Relaxed structures: Cd0.0625Mg0.9375S/Ge on GaAs(110)

Each layer is strained to the substrate's lattice, and an alloy is one quasirandom cell.

A superlattice of the two layers (Cd2Ge64Mg30S32), relaxed in r2SCAN:
128
Lattice="7.9917 0 0 0 11.302 0 0 0 32.0303" pbc="T T T"
Cd 0 11.266 0.933
S 1.999 4.045 1.029
S 5.993 4.046 1.029
S 2.027 9.663 1.025
S 5.965 9.663 1.025
Mg 0 5.486 1.072
Mg 3.996 5.489 1.071
Mg 3.996 11.121 1.081
Mg 2.004 2.567 3.031
Mg 5.988 2.567 3.031
Mg 1.994 8.209 3.02
Mg 5.998 8.209 3.02
S 3.996 1.171 3.109
S 0 6.817 3.111
S 3.996 6.824 3.106
S 0 1.224 3.168
S 2.007 3.998 5.014
S 5.985 3.998 5.014
S 1.999 9.63 5.014
S 5.992 9.63 5.014
Mg 0 5.385 5.074
Mg 3.996 5.397 5.068
Mg 0 11.03 5.063
Mg 3.996 11.037 5.073
S 0 1.209 6.995
Mg 2.01 2.583 7.003
Mg 5.982 2.583 7.003
Mg 2.003 8.202 6.996
Mg 5.989 8.202 6.996
S 3.996 1.161 7.052
S 0 6.807 7.053
S 3.996 6.797 7.052
S 1.999 3.986 9
S 5.993 3.986 9
Mg 0 5.392 9.041
Mg 3.996 5.392 9.044
S 2.062 9.579 9
S 5.93 9.579 9
Mg 3.996 11.053 9.041
Cd 0 11.048 9.061
S 3.996 1.161 11.036
Mg 2.011 2.581 10.988
Mg 5.981 2.581 10.988
S 0 6.8 11.039
Mg 2.004 8.192 10.991
Mg 5.987 8.192 10.991
S 0 1.216 11.127
S 3.996 6.786 11.052
S 1.998 9.646 12.939
S 5.993 9.646 12.939
S 2.001 4.005 12.955
S 5.991 4.005 12.955
Mg 0 5.385 13.034
Mg 3.996 11.034 13.024
Mg 3.996 5.387 13.051
Mg 0 11.028 13.057
S 0 1.219 15.033
S 3.996 1.217 15.013
Mg 1.998 2.653 14.98
Mg 5.993 2.653 14.98
S 0 6.875 15.018
S 3.996 6.881 15.027
Mg 1.997 8.312 14.98
Mg 5.995 8.312 14.98
Ge 1.998 4.355 16.947
Ge 5.993 4.355 16.947
Ge 1.996 10.007 16.95
Ge 5.995 10.007 16.95
Ge 3.996 0.099 17.145
Ge 0 5.75 17.145
Ge 3.996 5.75 17.149
Ge 0 0.101 17.154
Ge 0 1.704 19.017
Ge 3.996 1.703 19.014
Ge 1.998 3.116 19.047
Ge 5.994 3.116 19.047
Ge 0 7.352 19.015
Ge 3.996 7.352 19.017
Ge 1.999 8.765 19.048
Ge 5.993 8.765 19.048
Ge 0 0.267 21.01
Ge 3.996 0.267 21.011
Ge 0 5.918 21.012
Ge 3.996 5.918 21.012
Ge 1.998 4.506 21.054
Ge 5.994 4.506 21.054
Ge 1.998 10.156 21.054
Ge 5.994 10.156 21.054
Ge 0 1.687 23.008
Ge 3.996 1.686 23.014
Ge 0 7.337 23.014
Ge 3.996 7.336 23.012
Ge 1.998 3.099 23.052
Ge 5.994 3.099 23.052
Ge 1.998 8.749 23.053
Ge 5.993 8.749 23.053
Ge 0 0.271 25.001
Ge 3.996 0.272 25.013
Ge 0 5.925 25.015
Ge 3.996 5.924 25.011
Ge 1.997 4.511 25.052
Ge 5.994 4.511 25.052
Ge 1.997 10.162 25.052
Ge 5.994 10.162 25.052
Ge 0 1.676 26.996
Ge 3.996 1.678 27.012
Ge 0 7.332 27.015
Ge 3.996 7.337 27.003
Ge 1.997 3.089 27.052
Ge 5.995 3.089 27.052
Ge 1.997 8.747 27.056
Ge 5.995 8.747 27.056
Ge 0 0.269 28.987
Ge 3.996 0.291 29.021
Ge 2.002 4.536 29.039
Ge 5.99 4.536 29.039
Ge 0 5.945 29.025
Ge 3.996 5.947 29.003
Ge 2.005 10.169 29.064
Ge 5.987 10.169 29.064
Ge 2.029 2.953 30.923
Ge 5.963 2.953 30.923
Ge 2.005 8.567 30.936
Ge 5.987 8.567 30.936
Ge 0 1.605 31.015
Ge 3.996 1.517 31.132
Ge 0 7.18 31.128
Ge 3.996 7.163 31.112
